Relaxed structures from a DFT study of an adlayer of PF3 on Ru/Si-terminated CsCl-type RuSi(110)

They can include metastable forms and reference structures, such as a clean host or a free molecule. Learned potentials proposed many of the starting structures, and made any amorphous part.

A slab (F3PRu32Si32), relaxed in rev-vdW-DF2 with the first 32 atoms held:
68
Lattice="10.1525 0 0 -3.3842 9.5719 0 0 0 22.5" pbc="T T F"
Ru 0.846 1.196 6
Si 3.384 1.196 6
Ru 5.922 1.196 6
Si 8.46 1.196 6
Si 0 3.59 6
Ru 2.538 3.59 6
Si 5.076 3.59 6
Ru 7.614 3.59 6
Ru -0.846 5.982 6
Si 1.692 5.982 6
Ru 4.23 5.982 6
Si 6.768 5.982 6
Si -1.692 8.375 6
Ru 0.846 8.375 6
Si 3.384 8.375 6
Ru 5.922 8.375 6
Si 0 0 8.072
Ru 2.538 0 8.072
Si 5.076 0 8.072
Ru 7.614 0 8.072
Ru -0.846 2.393 8.072
Si 1.692 2.393 8.072
Ru 4.23 2.393 8.072
Si 6.768 2.393 8.072
Si -1.692 4.786 8.072
Ru 0.846 4.786 8.072
Si 3.384 4.786 8.072
Ru 5.922 4.786 8.072
Ru -2.538 7.179 8.072
Si 0 7.179 8.072
Ru 2.538 7.179 8.072
Si 5.076 7.179 8.072
Ru 0.854 1.197 10.094
Ru 5.921 1.197 10.081
Ru 2.485 3.628 10.14
Ru 7.612 3.598 10.094
Ru -0.792 5.945 10.14
Ru 4.231 5.975 10.094
Ru 0.838 8.374 10.094
Ru 5.923 8.375 10.08
Si 3.387 1.191 10.183
Si 8.458 1.194 10.173
Si -0.018 3.565 10.179
Si 5.081 3.588 10.182
Si 1.711 6.009 10.177
Si 6.762 5.983 10.182
Si -1.695 8.38 10.182
Si 3.388 8.38 10.173
Ru 7.617 0.003 12.113
Ru 4.232 2.391 12.113
Ru 9.297 2.381 12.121
Ru 5.92 4.786 12.137
Ru 2.55 7.196 12.117
Ru 7.611 7.18 12.113
Ru -0.846 9.57 12.137
Si 1.695 2.37 12.234
Si 3.403 4.785 12.239
Si 8.437 4.782 12.233
Si -0.008 7.197 12.238
Si 5.083 0.016 12.287
Si 6.756 2.384 12.29
Ru 0.849 4.791 12.338
Si 5.089 7.19 12.287
Si 6.764 9.557 12.29
P 0.87 4.827 14.546
F 1.685 5.962 15.283
F 1.445 3.6 15.358
F -0.478 4.984 15.353

A slab (F3PRu32Si32), relaxed in rev-vdW-DF2 with the first 32 atoms held:
68
Lattice="10.1525 0 0 -3.3842 9.5719 0 0 0 22.5" pbc="T T F"
Ru 0.846 1.196 6
Si 3.384 1.196 6
Ru 5.922 1.196 6
Si 8.46 1.196 6
Si 0 3.59 6
Ru 2.538 3.59 6
Si 5.076 3.59 6
Ru 7.614 3.59 6
Ru -0.846 5.982 6
Si 1.692 5.982 6
Ru 4.23 5.982 6
Si 6.768 5.982 6
Si -1.692 8.375 6
Ru 0.846 8.375 6
Si 3.384 8.375 6
Ru 5.922 8.375 6
Si 0 0 8.072
Ru 2.538 0 8.072
Si 5.076 0 8.072
Ru 7.614 0 8.072
Ru -0.846 2.393 8.072
Si 1.692 2.393 8.072
Ru 4.23 2.393 8.072
Si 6.768 2.393 8.072
Si -1.692 4.786 8.072
Ru 0.846 4.786 8.072
Si 3.384 4.786 8.072
Ru 5.922 4.786 8.072
Ru -2.538 7.179 8.072
Si 0 7.179 8.072
Ru 2.538 7.179 8.072
Si 5.076 7.179 8.072
Ru 0.854 1.197 10.094
Ru 5.922 1.197 10.08
Ru 2.485 3.628 10.14
Ru 7.612 3.598 10.094
Ru -0.792 5.945 10.141
Ru 4.232 5.975 10.093
Ru 0.838 8.374 10.094
Ru 5.924 8.375 10.081
Si 3.387 1.191 10.183
Si 8.458 1.193 10.173
Si -0.018 3.565 10.179
Si 5.081 3.588 10.182
Si 1.71 6.008 10.178
Si 6.762 5.983 10.182
Si -1.695 8.38 10.182
Si 3.388 8.38 10.173
Ru 2.538 -0.001 12.137
Ru 7.616 0.002 12.114
Ru 4.233 2.39 12.113
Ru 9.297 2.38 12.121
Ru 5.919 4.786 12.137
Ru 2.55 7.196 12.118
Ru 7.613 7.179 12.113
Si 1.697 2.372 12.235
Si 3.403 4.783 12.239
Si 8.437 4.781 12.233
Si -0.006 7.199 12.238
Si 5.082 0.015 12.287
Si 6.756 2.384 12.29
Ru 0.85 4.788 12.339
Si 5.09 7.19 12.287
Si 6.764 9.557 12.29
P 0.849 4.831 14.547
F -0.46 5.234 15.336
F 1.844 5.804 15.296
F 1.178 3.522 15.368

A slab (F3PRu32Si32), relaxed in rev-vdW-DF2 with the first 32 atoms held:
68
Lattice="10.1525 0 0 -3.3842 9.5719 0 0 0 22.5" pbc="T T F"
Ru 0.846 1.196 6
Si 3.384 1.196 6
Ru 5.922 1.196 6
Si 8.46 1.196 6
Si 0 3.59 6
Ru 2.538 3.59 6
Si 5.076 3.59 6
Ru 7.614 3.59 6
Ru -0.846 5.982 6
Si 1.692 5.982 6
Ru 4.23 5.982 6
Si 6.768 5.982 6
Si -1.692 8.375 6
Ru 0.846 8.375 6
Si 3.384 8.375 6
Ru 5.922 8.375 6
Si 0 0 8.072
Ru 2.538 0 8.072
Si 5.076 0 8.072
Ru 7.614 0 8.072
Ru -0.846 2.393 8.072
Si 1.692 2.393 8.072
Ru 4.23 2.393 8.072
Si 6.768 2.393 8.072
Si -1.692 4.786 8.072
Ru 0.846 4.786 8.072
Si 3.384 4.786 8.072
Ru 5.922 4.786 8.072
Ru -2.538 7.179 8.072
Si 0 7.179 8.072
Ru 2.538 7.179 8.072
Si 5.076 7.179 8.072
Ru 0.854 1.197 10.094
Ru 5.921 1.197 10.081
Ru 2.484 3.627 10.141
Ru 7.613 3.597 10.093
Ru -0.793 5.944 10.14
Ru 4.232 5.974 10.094
Ru 0.838 8.374 10.093
Ru 5.923 8.375 10.08
Si 3.387 1.191 10.182
Si 8.457 1.193 10.173
Si -0.018 3.564 10.178
Si 5.082 3.589 10.182
Si 1.71 6.008 10.179
Si 6.763 5.983 10.182
Si -1.695 8.38 10.182
Si 3.386 8.38 10.173
Ru 7.614 0 12.113
Ru 4.23 2.393 12.113
Ru 9.296 2.378 12.119
Ru 5.924 4.786 12.137
Ru 2.549 7.194 12.119
Ru 7.61 7.182 12.113
Ru -0.845 9.57 12.137
Si 1.696 2.37 12.235
Si 3.407 4.791 12.234
Si 8.441 4.787 12.237
Si -0.007 7.197 12.237
Si 5.082 0.016 12.288
Si 6.755 2.383 12.288
Ru 0.843 4.788 12.339
Si 5.088 7.189 12.289
Si 6.763 9.558 12.289
P 0.879 4.759 14.548
F 2.023 3.985 15.316
F -0.341 4.146 15.341
F 0.991 6.118 15.346

A slab (F6P2Ru32Si32), relaxed in rev-vdW-DF2 with the first 32 atoms held:
72
Lattice="10.1525 0 0 -3.3842 9.5719 0 0 0 22.5" pbc="T T F"
Ru 0.846 1.196 6
Si 3.384 1.196 6
Ru 5.922 1.196 6
Si 8.46 1.196 6
Si 0 3.59 6
Ru 2.538 3.59 6
Si 5.076 3.59 6
Ru 7.614 3.59 6
Ru -0.846 5.982 6
Si 1.692 5.982 6
Ru 4.23 5.982 6
Si 6.768 5.982 6
Si -1.692 8.375 6
Ru 0.846 8.375 6
Si 3.384 8.375 6
Ru 5.922 8.375 6
Si 0 0 8.072
Ru 2.538 0 8.072
Si 5.076 0 8.072
Ru 7.614 0 8.072
Ru -0.846 2.393 8.072
Si 1.692 2.393 8.072
Ru 4.23 2.393 8.072
Si 6.768 2.393 8.072
Si -1.692 4.786 8.072
Ru 0.846 4.786 8.072
Si 3.384 4.786 8.072
Ru 5.922 4.786 8.072
Ru -2.538 7.179 8.072
Si 0 7.179 8.072
Ru 2.538 7.179 8.072
Si 5.076 7.179 8.072
Ru 0.905 1.16 10.144
Ru 5.92 1.189 10.084
Ru 2.479 3.626 10.143
Ru 7.617 3.597 10.082
Ru -0.787 5.947 10.144
Ru 4.229 5.975 10.083
Ru 0.787 8.411 10.143
Ru 5.924 8.383 10.082
Si 3.404 1.219 10.179
Si 8.451 1.195 10.17
Si -0.02 3.566 10.177
Si 5.085 3.59 10.171
Si 1.712 6.005 10.179
Si 6.759 5.981 10.17
Si -1.713 8.351 10.177
Si 3.393 8.376 10.171
Ru 4.245 2.412 12.11
Ru 9.288 2.372 12.107
Ru 5.923 4.783 12.122
Ru 2.556 7.197 12.11
Ru 7.594 7.159 12.106
Ru 4.231 9.57 12.122
Si 1.695 2.398 12.203
Si 3.417 4.812 12.25
Si 0.003 7.183 12.204
Si 5.108 0.026 12.252
Si 6.767 2.391 12.325
Si 8.432 4.764 12.253
Si 5.075 7.177 12.323
Si 6.739 9.55 12.251
Ru 0.843 4.786 12.354
Ru -0.848 9.567 12.354
P 0.841 4.768 14.567
P -0.89 9.551 14.567
F -0.119 3.774 15.329
F -1.712 8.427 15.31
F 1.906 1.219 15.351
F 2.164 4.432 15.36
F 0.46 6.08 15.362
F 0.45 9.412 15.387

A slab (F6P2Ru32Si32), relaxed in rev-vdW-DF2 with the first 32 atoms held:
72
Lattice="10.1525 0 0 -3.3842 9.5719 0 0 0 22.5" pbc="T T F"
Ru 0.846 1.196 6
Si 3.384 1.196 6
Ru 5.922 1.196 6
Si 8.46 1.196 6
Si 0 3.59 6
Ru 2.538 3.59 6
Si 5.076 3.59 6
Ru 7.614 3.59 6
Ru -0.846 5.982 6
Si 1.692 5.982 6
Ru 4.23 5.982 6
Si 6.768 5.982 6
Si -1.692 8.375 6
Ru 0.846 8.375 6
Si 3.384 8.375 6
Ru 5.922 8.375 6
Si 0 0 8.072
Ru 2.538 0 8.072
Si 5.076 0 8.072
Ru 7.614 0 8.072
Ru -0.846 2.393 8.072
Si 1.692 2.393 8.072
Ru 4.23 2.393 8.072
Si 6.768 2.393 8.072
Si -1.692 4.786 8.072
Ru 0.846 4.786 8.072
Si 3.384 4.786 8.072
Ru 5.922 4.786 8.072
Ru -2.538 7.179 8.072
Si 0 7.179 8.072
Ru 2.538 7.179 8.072
Si 5.076 7.179 8.072
Ru 0.905 1.161 10.144
Ru 5.921 1.189 10.083
Ru 2.479 3.625 10.143
Ru 7.617 3.597 10.082
Ru -0.787 5.946 10.144
Ru 4.229 5.975 10.084
Ru 0.787 8.412 10.143
Ru 5.924 8.383 10.082
Si 3.404 1.219 10.179
Si 8.451 1.195 10.17
Si -0.02 3.566 10.177
Si 5.085 3.59 10.171
Si 1.712 6.005 10.179
Si 6.759 5.981 10.17
Si -1.712 8.352 10.177
Si 3.393 8.376 10.171
Ru 4.247 2.412 12.11
Ru 9.287 2.373 12.106
Ru 5.923 4.784 12.122
Ru 2.554 7.198 12.11
Ru 7.595 7.158 12.106
Ru 4.231 9.569 12.122
Si 1.695 2.397 12.204
Si 0.003 7.183 12.203
Si 5.109 0.027 12.251
Si 6.768 2.391 12.324
Si 3.417 4.812 12.251
Si 8.431 4.764 12.252
Si 5.075 7.177 12.324
Si 6.739 9.55 12.252
Ru 0.844 4.783 12.354
Ru -0.849 9.569 12.354
P 0.82 4.767 14.567
P -0.87 9.551 14.567
F -0.059 3.693 15.317
F -1.779 8.502 15.317
F 2.044 1.265 15.357
F 2.158 4.548 15.375
F 0.315 6.04 15.356
F 0.461 9.294 15.376

A slab (F6P2Ru32Si32), relaxed in rev-vdW-DF2 with the first 32 atoms held:
72
Lattice="10.1525 0 0 -3.3842 9.5719 0 0 0 22.5" pbc="T T F"
Ru 0.846 1.196 6
Si 3.384 1.196 6
Ru 5.922 1.196 6
Si 8.46 1.196 6
Si 0 3.59 6
Ru 2.538 3.59 6
Si 5.076 3.59 6
Ru 7.614 3.59 6
Ru -0.846 5.982 6
Si 1.692 5.982 6
Ru 4.23 5.982 6
Si 6.768 5.982 6
Si -1.692 8.375 6
Ru 0.846 8.375 6
Si 3.384 8.375 6
Ru 5.922 8.375 6
Si 0 0 8.072
Ru 2.538 0 8.072
Si 5.076 0 8.072
Ru 7.614 0 8.072
Ru -0.846 2.393 8.072
Si 1.692 2.393 8.072
Ru 4.23 2.393 8.072
Si 6.768 2.393 8.072
Si -1.692 4.786 8.072
Ru 0.846 4.786 8.072
Si 3.384 4.786 8.072
Ru 5.922 4.786 8.072
Ru -2.538 7.179 8.072
Si 0 7.179 8.072
Ru 2.538 7.179 8.072
Si 5.076 7.179 8.072
Ru 0.905 1.16 10.144
Ru 5.92 1.189 10.084
Ru 2.479 3.625 10.143
Ru 7.616 3.597 10.082
Ru -0.787 5.946 10.144
Ru 4.228 5.975 10.084
Ru 0.786 8.412 10.143
Ru 5.924 8.383 10.082
Si 3.404 1.219 10.179
Si 8.451 1.195 10.17
Si -0.02 3.566 10.177
Si 5.085 3.59 10.171
Si 1.712 6.005 10.179
Si 6.759 5.981 10.17
Si -1.713 8.352 10.177
Si 3.393 8.376 10.171
Ru 4.246 2.411 12.11
Ru 9.287 2.373 12.107
Ru 5.923 4.783 12.122
Ru 2.554 7.198 12.11
Ru 7.595 7.158 12.106
Ru 4.231 9.569 12.122
Si 1.695 2.397 12.204
Si 0.003 7.183 12.204
Si 5.108 0.026 12.252
Si 6.767 2.391 12.324
Si 3.416 4.812 12.251
Si 8.431 4.764 12.253
Si 5.075 7.177 12.324
Si 6.739 9.55 12.251
Ru 0.844 4.783 12.355
Ru -0.85 9.569 12.355
P 0.825 4.767 14.568
P -0.878 9.548 14.568
F -0.052 3.693 15.321
F -1.795 8.503 15.313
F 2.044 1.264 15.36
F 2.164 4.548 15.373
F 0.322 6.04 15.358
F 0.45 9.28 15.379

A slab (F6P2Ru32Si32), relaxed in rev-vdW-DF2 with the first 32 atoms held:
72
Lattice="10.1525 0 0 -3.3842 9.5719 0 0 0 22.5" pbc="T T F"
Ru 0.846 1.196 6
Si 3.384 1.196 6
Ru 5.922 1.196 6
Si 8.46 1.196 6
Si 0 3.59 6
Ru 2.538 3.59 6
Si 5.076 3.59 6
Ru 7.614 3.59 6
Ru -0.846 5.982 6
Si 1.692 5.982 6
Ru 4.23 5.982 6
Si 6.768 5.982 6
Si -1.692 8.375 6
Ru 0.846 8.375 6
Si 3.384 8.375 6
Ru 5.922 8.375 6
Si 0 0 8.072
Ru 2.538 0 8.072
Si 5.076 0 8.072
Ru 7.614 0 8.072
Ru -0.846 2.393 8.072
Si 1.692 2.393 8.072
Ru 4.23 2.393 8.072
Si 6.768 2.393 8.072
Si -1.692 4.786 8.072
Ru 0.846 4.786 8.072
Si 3.384 4.786 8.072
Ru 5.922 4.786 8.072
Ru -2.538 7.179 8.072
Si 0 7.179 8.072
Ru 2.538 7.179 8.072
Si 5.076 7.179 8.072
Ru 0.905 1.16 10.144
Ru 5.92 1.189 10.084
Ru 2.479 3.626 10.143
Ru 7.616 3.597 10.082
Ru -0.787 5.946 10.144
Ru 4.229 5.975 10.084
Ru 0.787 8.411 10.143
Ru 5.924 8.383 10.082
Si 3.404 1.219 10.179
Si 8.451 1.195 10.17
Si -0.02 3.566 10.177
Si 5.085 3.59 10.171
Si 1.712 6.005 10.179
Si 6.759 5.981 10.17
Si -1.712 8.352 10.177
Si 3.393 8.376 10.171
Ru 4.246 2.412 12.11
Ru 9.288 2.373 12.107
Ru 5.923 4.783 12.122
Ru 2.555 7.198 12.11
Ru 7.595 7.159 12.106
Ru 4.231 9.57 12.122
Si 1.695 2.398 12.203
Si 0.003 7.184 12.204
Si 5.108 0.026 12.251
Si 6.768 2.391 12.324
Si 3.417 4.813 12.251
Si 8.432 4.764 12.252
Si 5.075 7.177 12.324
Si 6.739 9.55 12.252
Ru 0.843 4.784 12.354
Ru -0.848 9.569 12.354
P 0.827 4.767 14.567
P -0.875 9.552 14.567
F -0.092 3.73 15.322
F -1.745 8.47 15.316
F 1.99 1.248 15.356
F 2.158 4.492 15.37
F 0.379 6.06 15.359
F 0.463 9.346 15.378

A slab (F9P3Ru32Si32), relaxed in rev-vdW-DF2 with the first 32 atoms held:
76
Lattice="10.1525 0 0 -3.3842 9.5719 0 0 0 22.5" pbc="T T F"
Ru 0.846 1.196 6
Si 3.384 1.196 6
Ru 5.922 1.196 6
Si 8.46 1.196 6
Si 0 3.59 6
Ru 2.538 3.59 6
Si 5.076 3.59 6
Ru 7.614 3.59 6
Ru -0.846 5.982 6
Si 1.692 5.982 6
Ru 4.23 5.982 6
Si 6.768 5.982 6
Si -1.692 8.375 6
Ru 0.846 8.375 6
Si 3.384 8.375 6
Ru 5.922 8.375 6
Si 0 0 8.072
Ru 2.538 0 8.072
Si 5.076 0 8.072
Ru 7.614 0 8.072
Ru -0.846 2.393 8.072
Si 1.692 2.393 8.072
Ru 4.23 2.393 8.072
Si 6.768 2.393 8.072
Si -1.692 4.786 8.072
Ru 0.846 4.786 8.072
Si 3.384 4.786 8.072
Ru 5.922 4.786 8.072
Ru -2.538 7.179 8.072
Si 0 7.179 8.072
Ru 2.538 7.179 8.072
Si 5.076 7.179 8.072
Ru 0.794 1.241 10.132
Ru 5.866 1.236 10.148
Ru 2.596 3.548 10.149
Ru 7.666 3.546 10.131
Ru -0.852 5.986 10.089
Ru 4.171 6.017 10.132
Ru 0.904 8.342 10.132
Ru 5.929 8.371 10.088
Si 3.367 1.171 10.177
Si 8.45 1.174 10.165
Si 0.013 3.614 10.167
Si 5.094 3.614 10.174
Si 1.674 5.965 10.166
Si 6.771 5.986 10.165
Si -1.695 8.371 10.167
Si 3.403 8.395 10.166
Ru 7.625 0 12.107
Ru 0.847 4.792 12.109
Ru 5.938 4.812 12.091
Ru 7.614 7.176 12.126
Ru -0.865 9.549 12.095
Si 1.687 2.366 12.215
Si 6.768 2.412 12.214
Si 3.402 4.792 12.214
Si 1.667 9.558 12.216
Ru -0.848 2.399 12.333
Si -1.7 4.81 12.273
Si -0.031 7.173 12.269
Ru 2.54 7.186 12.333
Si 5.102 7.179 12.271
Si 6.773 9.541 12.267
Ru 4.236 2.392 12.364
P -0.818 2.406 14.551
P 4.235 2.422 14.582
P 2.566 7.215 14.551
F -0.018 1.299 15.342
F 5.085 3.511 15.34
F -0.235 3.664 15.307
F 3.467 8.281 15.289
F 4.742 1.159 15.384
F 7.979 2.285 15.355
F 2.879 2.63 15.366
F 3.051 5.941 15.35
F 1.236 7.466 15.361

A slab (F9P3Ru32Si32), relaxed in rev-vdW-DF2 with the first 32 atoms held:
76
Lattice="10.1525 0 0 -3.3842 9.5719 0 0 0 22.5" pbc="T T F"
Ru 0.846 1.196 6
Si 3.384 1.196 6
Ru 5.922 1.196 6
Si 8.46 1.196 6
Si 0 3.59 6
Ru 2.538 3.59 6
Si 5.076 3.59 6
Ru 7.614 3.59 6
Ru -0.846 5.982 6
Si 1.692 5.982 6
Ru 4.23 5.982 6
Si 6.768 5.982 6
Si -1.692 8.375 6
Ru 0.846 8.375 6
Si 3.384 8.375 6
Ru 5.922 8.375 6
Si 0 0 8.072
Ru 2.538 0 8.072
Si 5.076 0 8.072
Ru 7.614 0 8.072
Ru -0.846 2.393 8.072
Si 1.692 2.393 8.072
Ru 4.23 2.393 8.072
Si 6.768 2.393 8.072
Si -1.692 4.786 8.072
Ru 0.846 4.786 8.072
Si 3.384 4.786 8.072
Ru 5.922 4.786 8.072
Ru -2.538 7.179 8.072
Si 0 7.179 8.072
Ru 2.538 7.179 8.072
Si 5.076 7.179 8.072
Ru 0.84 1.201 10.089
Ru 5.864 1.231 10.132
Ru 2.597 3.555 10.132
Ru 7.62 3.586 10.089
Ru -0.897 6.026 10.132
Ru 4.172 6.023 10.148
Ru 0.903 8.335 10.148
Ru 5.975 8.332 10.132
Si 3.367 1.179 10.165
Si 8.463 1.2 10.165
Si -0.003 3.585 10.167
Si 5.095 3.609 10.167
Si 1.674 5.958 10.177
Si 6.758 5.96 10.165
Si -1.679 8.399 10.166
Si 3.401 8.4 10.174
Ru 2.536 0.009 12.108
Ru 7.633 0.024 12.092
Ru 9.304 2.392 12.126
Ru 0.83 4.761 12.095
Ru 5.929 4.789 12.109
Si 5.094 0.006 12.214
Si 3.36 4.772 12.215
Si -0.005 7.151 12.215
Si 5.076 7.197 12.214
Si -0.008 0.025 12.271
Si 1.661 2.386 12.268
Ru 4.236 2.395 12.333
Si 6.794 2.393 12.272
Si 8.465 4.755 12.269
Ru -2.533 7.184 12.333
Ru 2.537 7.182 12.363
P 4.243 2.423 14.551
P -2.511 7.215 14.55
P 2.554 7.194 14.581
F 2.925 2.763 15.348
F 5.206 3.425 15.3
F 3.329 8.336 15.342
F -1.824 8.43 15.29
F 4.631 1.117 15.351
F 3.159 5.966 15.37
F -1.81 6.054 15.357
F 6.28 7.224 15.351
F 1.192 7.295 15.375

A slab (F9P3Ru32Si32), relaxed in rev-vdW-DF2 with the first 32 atoms held:
76
Lattice="10.1525 0 0 -3.3842 9.5719 0 0 0 22.5" pbc="T T F"
Ru 0.846 1.196 6
Si 3.384 1.196 6
Ru 5.922 1.196 6
Si 8.46 1.196 6
Si 0 3.59 6
Ru 2.538 3.59 6
Si 5.076 3.59 6
Ru 7.614 3.59 6
Ru -0.846 5.982 6
Si 1.692 5.982 6
Ru 4.23 5.982 6
Si 6.768 5.982 6
Si -1.692 8.375 6
Ru 0.846 8.375 6
Si 3.384 8.375 6
Ru 5.922 8.375 6
Si 0 0 8.072
Ru 2.538 0 8.072
Si 5.076 0 8.072
Ru 7.614 0 8.072
Ru -0.846 2.393 8.072
Si 1.692 2.393 8.072
Ru 4.23 2.393 8.072
Si 6.768 2.393 8.072
Si -1.692 4.786 8.072
Ru 0.846 4.786 8.072
Si 3.384 4.786 8.072
Ru 5.922 4.786 8.072
Ru -2.538 7.179 8.072
Si 0 7.179 8.072
Ru 2.538 7.179 8.072
Si 5.076 7.179 8.072
Ru 0.904 1.155 10.148
Ru 5.974 1.153 10.132
Ru 2.479 3.625 10.132
Ru 7.609 3.593 10.089
Ru -0.788 5.949 10.131
Ru 4.237 5.978 10.088
Ru 0.79 8.415 10.148
Ru 5.87 8.42 10.132
Si 3.402 1.221 10.174
Si 8.473 1.221 10.167
Si -0.018 3.572 10.165
Si 5.079 3.592 10.165
Si 1.711 6.003 10.166
Si 6.766 5.978 10.167
Si -1.709 8.35 10.177
Si 3.373 8.353 10.165
Ru -0.844 2.399 12.109
Ru 4.246 2.419 12.092
Ru 5.922 4.783 12.126
Ru 2.549 7.179 12.108
Ru 7.595 7.156 12.095
Si 5.076 0.019 12.215
Si 1.71 2.399 12.214
Si -0.025 7.164 12.216
Si 6.763 9.545 12.214
Ru 7.612 0.007 12.334
Si 6.76 2.417 12.273
Ru 0.848 4.795 12.333
Si 3.411 4.786 12.271
Si 8.43 4.78 12.27
Si 5.081 7.148 12.267
Ru -0.84 9.57 12.364
P 0.885 4.822 14.55
P 2.532 0.029 14.582
P 7.646 0.012 14.552
F 3.417 1.086 15.346
F 8.222 1.273 15.307
F 1.43 3.571 15.346
F 1.745 5.926 15.283
F 5.071 8.483 15.34
F 1.18 0.289 15.357
F -0.449 5.016 15.369
F -0.4 8.32 15.387
F 2.909 9.454 15.357

A slab (F9P3Ru32Si32), relaxed in rev-vdW-DF2 with the first 32 atoms held:
76
Lattice="10.1525 0 0 -3.3842 9.5719 0 0 0 22.5" pbc="T T F"
Ru 0.846 1.196 6
Si 3.384 1.196 6
Ru 5.922 1.196 6
Si 8.46 1.196 6
Si 0 3.59 6
Ru 2.538 3.59 6
Si 5.076 3.59 6
Ru 7.614 3.59 6
Ru -0.846 5.982 6
Si 1.692 5.982 6
Ru 4.23 5.982 6
Si 6.768 5.982 6
Si -1.692 8.375 6
Ru 0.846 8.375 6
Si 3.384 8.375 6
Ru 5.922 8.375 6
Si 0 0 8.072
Ru 2.538 0 8.072
Si 5.076 0 8.072
Ru 7.614 0 8.072
Ru -0.846 2.393 8.072
Si 1.692 2.393 8.072
Ru 4.23 2.393 8.072
Si 6.768 2.393 8.072
Si -1.692 4.786 8.072
Ru 0.846 4.786 8.072
Si 3.384 4.786 8.072
Ru 5.922 4.786 8.072
Ru -2.538 7.179 8.072
Si 0 7.179 8.072
Ru 2.538 7.179 8.072
Si 5.076 7.179 8.072
Ru 0.904 1.156 10.148
Ru 5.973 1.153 10.132
Ru 2.479 3.623 10.132
Ru 7.609 3.593 10.089
Ru -0.788 5.948 10.132
Ru 4.236 5.978 10.089
Ru 0.789 8.416 10.148
Ru 5.87 8.419 10.132
Si 3.402 1.221 10.177
Si 8.471 1.219 10.165
Si -0.019 3.57 10.167
Si 5.08 3.594 10.167
Si 1.709 6 10.165
Si 6.766 5.979 10.165
Si -1.709 8.351 10.174
Si 3.371 8.351 10.166
Ru 4.246 2.418 12.095
Ru 9.3 2.39 12.109
Ru 5.924 4.788 12.126
Ru 2.54 7.17 12.108
Ru 7.596 7.155 12.091
Si 5.081 0.028 12.215
Si 1.716 2.407 12.215
Si -0.018 7.173 12.214
Si 6.768 9.553 12.214
Si 6.764 2.424 12.269
Ru 0.84 4.784 12.333
Si 3.415 4.793 12.267
Si 8.435 4.786 12.272
Si 5.085 7.154 12.271
Ru 4.225 9.567 12.333
Ru -0.845 9.568 12.363
P 0.838 4.754 14.551
P 4.204 9.532 14.55
P -0.869 9.559 14.581
F -0.141 3.768 15.302
F 2.152 4.388 15.345
F 3.497 8.328 15.287
F -1.615 8.398 15.341
F 6.908 1.13 15.36
F 1.874 1.2 15.366
F 0.477 6.065 15.354
F 0.492 9.497 15.381
F 5.566 9.498 15.351

A slab (F12P4Ru32Si32), relaxed in rev-vdW-DF2 with the first 32 atoms held:
80
Lattice="10.1525 0 0 -3.3842 9.5719 0 0 0 22.5" pbc="T T F"
Ru 0.846 1.196 6
Si 3.384 1.196 6
Ru 5.922 1.196 6
Si 8.46 1.196 6
Si 0 3.59 6
Ru 2.538 3.59 6
Si 5.076 3.59 6
Ru 7.614 3.59 6
Ru -0.846 5.982 6
Si 1.692 5.982 6
Ru 4.23 5.982 6
Si 6.768 5.982 6
Si -1.692 8.375 6
Ru 0.846 8.375 6
Si 3.384 8.375 6
Ru 5.922 8.375 6
Si 0 0 8.072
Ru 2.538 0 8.072
Si 5.076 0 8.072
Ru 7.614 0 8.072
Ru -0.846 2.393 8.072
Si 1.692 2.393 8.072
Ru 4.23 2.393 8.072
Si 6.768 2.393 8.072
Si -1.692 4.786 8.072
Ru 0.846 4.786 8.072
Si 3.384 4.786 8.072
Ru 5.922 4.786 8.072
Ru -2.538 7.179 8.072
Si 0 7.179 8.072
Ru 2.538 7.179 8.072
Si 5.076 7.179 8.072
Ru 0.904 1.157 10.135
Ru 5.979 1.157 10.135
Ru 2.481 3.631 10.135
Ru 7.558 3.63 10.135
Ru -0.789 5.943 10.135
Ru 4.288 5.942 10.134
Ru 0.789 8.416 10.135
Ru 5.865 8.417 10.135
Si 3.4 1.219 10.166
Si 8.476 1.219 10.166
Si -0.014 3.57 10.164
Si 5.062 3.57 10.164
Si 1.707 6.005 10.166
Si 6.784 6.005 10.167
Si -1.706 8.357 10.165
Si 3.37 8.356 10.164
Ru -0.841 2.398 12.093
Ru 4.233 2.4 12.093
Ru -2.536 7.186 12.093
Ru 2.544 7.184 12.093
Si 1.691 2.391 12.233
Si 6.766 2.39 12.231
Si 3.382 4.784 12.234
Si 8.458 4.783 12.23
Si -0.003 7.177 12.231
Si 5.075 7.176 12.233
Si 1.69 9.569 12.23
Si 6.766 9.57 12.234
Ru 2.543 0.005 12.344
Ru 7.615 0.006 12.344
Ru 0.848 4.792 12.344
Ru 5.926 4.79 12.344
P 2.561 0.021 14.566
P 7.618 0.027 14.566
P 0.849 4.816 14.566
P 5.946 4.805 14.566
F 8.472 1.113 15.326
F 3.3 1.19 15.323
F 1.703 5.902 15.325
F 6.684 5.975 15.323
F 1.2 0.077 15.366
F 6.264 0.237 15.352
F 1.353 3.552 15.367
F 6.597 3.601 15.355
F 4.585 4.86 15.367
F -0.505 5.027 15.351
F 4.738 8.334 15.366
F -0.175 8.388 15.355
